Relaxed crystal structures

LiSnTa2S4 (P-3m1), relaxed in r2SCAN+rVV10:
{"group": "P-3m1", "cell": {"a": 3.322, "c": 14.954}, "sites": [["Li", "1a", 0, 0, 0], ["Sn", "1b", 0, 0, 0.5], ["Ta", "2c", 0, 0, 0.2157], ["S", "2d", "1/3", "2/3", 0.1098], ["S", "2d", "1/3", "2/3", 0.3194]]}

LiSnTa2S4 (R-3m), relaxed in r2SCAN+rVV10:
{"group": "R-3m", "cell": {"a": 3.324, "c": 45.541}, "sites": [["Sn", "3a", 0, 0, 0], ["Li", "3b", 0, 0, 0.5], ["Ta", "6c", 0, 0, 0.4292], ["S", "6c", 0, 0, 0.0621], ["S", "6c", 0, 0, 0.1307]]}

Li2SnSiS4 (Cm), relaxed in r2SCAN+rVV10:
{"group": "Cm", "cell": {"a": 8.06, "b": 9.07, "c": 5.863, "beta": 130.12}, "sites": [["Li", "4b", 0, 0.2476, 0], ["Sn", "2a", 0.0429, 0, 0.5295], ["Si", "2a", 0.4827, 0, 0.4758], ["S", "2a", 0.1507, 0, 0.0702], ["S", "2a", 0.4712, 0, 0.8305], ["S", "4b", 0.1456, 0.3077, 0.5087]]}

Sr2CaSnS4 (P2/m), relaxed in r2SCAN+rVV10:
{"group": "P2/m", "cell": {"a": 7.246, "b": 4.164, "c": 7.19, "beta": 109.43}, "sites": [["Sn", "1a", 0, 0, 0], ["Ca", "1e", 0.5, 0.5, 0], ["Sr", "1f", 0, 0.5, 0.5], ["Sr", "1g", 0.5, 0, 0.5], ["S", "2m", 0.7422, 0, 0.2395], ["S", "2n", 0.2527, 0.5, 0.2426]]}

HgSnMo2S4 (R-3m), relaxed in r2SCAN+rVV10:
{"group": "R-3m", "cell": {"a": 3.187, "c": 55.059}, "sites": [["Sn", "3a", 0, 0, 0], ["Hg", "3b", 0, 0, 0.5], ["Mo", "6c", 0, 0, 0.4161], ["S", "6c", 0, 0, 0.0544], ["S", "6c", 0, 0, 0.1111]]}

Sr2PbSnS4 (P2/m), relaxed in r2SCAN+rVV10:
{"group": "P2/m", "cell": {"a": 7.294, "b": 4.212, "c": 7.318, "beta": 109.41}, "sites": [["Sn", "1a", 0, 0, 0], ["Pb", "1e", 0.5, 0.5, 0], ["Sr", "1f", 0, 0.5, 0.5], ["Sr", "1g", 0.5, 0, 0.5], ["S", "2m", 0.7529, 0, 0.2506], ["S", "2n", 0.2469, 0.5, 0.2488]]}

SrCa2SnS4 (P2/m), relaxed in r2SCAN+rVV10:
{"group": "P2/m", "cell": {"a": 7.083, "b": 4.096, "c": 7.151, "beta": 109.34}, "sites": [["Sn", "1a", 0, 0, 0], ["Sr", "1e", 0.5, 0.5, 0], ["Ca", "1f", 0, 0.5, 0.5], ["Ca", "1g", 0.5, 0, 0.5], ["S", "2m", 0.7561, 0, 0.2628], ["S", "2n", 0.2519, 0.5, 0.2618]]}

SrCa2SnS4 (P2/m), relaxed in PBEsol:
{"group": "P2/m", "cell": {"a": 7.036, "b": 4.067, "c": 7.098, "beta": 109.34}, "sites": [["Sn", "1a", 0, 0, 0], ["Sr", "1e", 0.5, 0.5, 0], ["Ca", "1f", 0, 0.5, 0.5], ["Ca", "1g", 0.5, 0, 0.5], ["S", "2m", 0.7561, 0, 0.2627], ["S", "2n", 0.2519, 0.5, 0.2617]]}
